Relaxed structures: P-3m1 Ag2F(10-10) on Pm-3m NbO(100)

2 cells of Ag2F(10-10) on 2 of NbO(100), with [1-210] along [011]; the film is strained by +4.2% and +0.2% in the plane and −2.5% along its normal. The learned potential PET-MAD placed the film on the substrate, for up to three pairs of terminations. DFT then relaxed up to 6 Å on each side of the interface, with the rest of the substrate held and the rest of the film rigid, and the same atoms of each slab alone.

The interface (20 Ag, 10 F, 18 Nb and 18 O atoms), relaxed in r2SCAN+rVV10:
66
Lattice="4.2084 4.2084 0 -4.2084 4.2084 0 0 0 38.4" pbc="T T F"
O -0.007 2.11 7.221
O -2.112 4.214 7.22
O 2.096 4.214 7.22
O -0.007 6.318 7.221
Nb -2.105 2.116 7.35
Nb 2.103 2.116 7.35
Nb -0.005 2.11 9.242
Nb -2.107 4.202 9.243
Nb 2.101 4.202 9.243
Nb -0.005 6.319 9.242
O -0.004 0.006 9.412
O -0.004 4.214 9.412
O -0.005 2.107 11.437
O -2.115 4.215 11.436
O 2.093 4.215 11.436
O -0.005 6.315 11.437
Nb -2.107 2.11 11.508
Nb 2.101 2.11 11.508
Nb -0.008 2.109 13.529
Nb -2.108 4.214 13.527
Nb 2.099 4.214 13.529
Nb -0.008 6.315 13.527
O -0.005 0.005 13.599
O -0.004 4.212 13.598
O -2.108 4.22 15.642
O -0.012 6.314 15.642
O -0.016 2.103 15.655
O 2.103 4.224 15.655
Nb -2.102 2.101 15.765
Nb 2.077 2.131 15.756
Nb -2.107 4.212 17.701
Nb -0.005 6.315 17.701
Nb -0.033 2.09 17.785
O 0.026 4.182 17.773
Nb 2.118 4.24 17.785
O -4.2 4.2 17.857
F 0.178 2.051 19.761
F 2.156 4.03 19.761
Ag -2.487 2.486 19.956
Ag -0.67 4.877 20.176
Ag -4.174 4.177 21.328
Ag 1.984 2.228 21.601
Ag -1.741 3.789 22.505
Ag 0.418 5.949 22.504
F -1.377 1.376 22.582
F 0.616 3.591 22.873
Ag 0.741 1.331 23.977
Ag 2.887 3.478 23.977
Ag -0.864 5.069 24.9
Ag 1.254 7.158 24.929
F -0.659 2.725 25.615
F 1.445 4.829 25.615
Ag -0.4 0.433 26.461
Ag 1.704 2.538 26.461
Ag -1.996 4.106 27.375
Ag 0.108 6.211 27.375
F -1.949 1.968 28.394
F 0.155 4.072 28.394
Ag 0.467 1.659 28.819
Ag 2.572 3.763 28.819
Ag -3.427 3.443 30.167
Ag -1.323 5.547 30.167
Ag -1.11 1.13 31.033
Ag 0.994 3.234 31.033
F -1.322 3.45 31.235
F 0.782 5.554 31.235

The strained slab of P-3m1 Ag2F(10-10) alone (20 Ag and 10 F atoms), relaxed in r2SCAN+rVV10:
30
Lattice="4.2084 4.2084 0 -4.2084 4.2084 0 0 0 25.6" pbc="T T F"
F 0.203 1.883 7.243
F 2.307 3.988 7.244
Ag -0.009 4.198 7.465
Ag 2.096 6.303 7.465
Ag -1.891 6.082 8.3
Ag 0.213 8.186 8.299
Ag -1.592 3.678 9.682
Ag 0.512 5.782 9.682
F 0.826 3.367 10.039
F 2.93 5.471 10.04
Ag 0.867 1.227 11.028
Ag 2.971 3.332 11.028
Ag -0.781 4.969 12.058
Ag 1.323 7.073 12.058
F -0.602 2.658 12.748
F 1.502 4.763 12.748
Ag -0.343 0.367 13.594
Ag 1.761 2.471 13.594
Ag -1.939 4.04 14.508
Ag 0.165 6.144 14.508
F -1.893 1.901 15.527
F 0.212 4.005 15.527
Ag 0.524 1.592 15.952
Ag 2.628 3.696 15.952
Ag -3.371 3.376 17.3
Ag -1.266 5.48 17.3
Ag -1.053 1.063 18.166
Ag 1.051 3.167 18.166
F -1.266 3.383 18.368
F 0.839 5.487 18.368
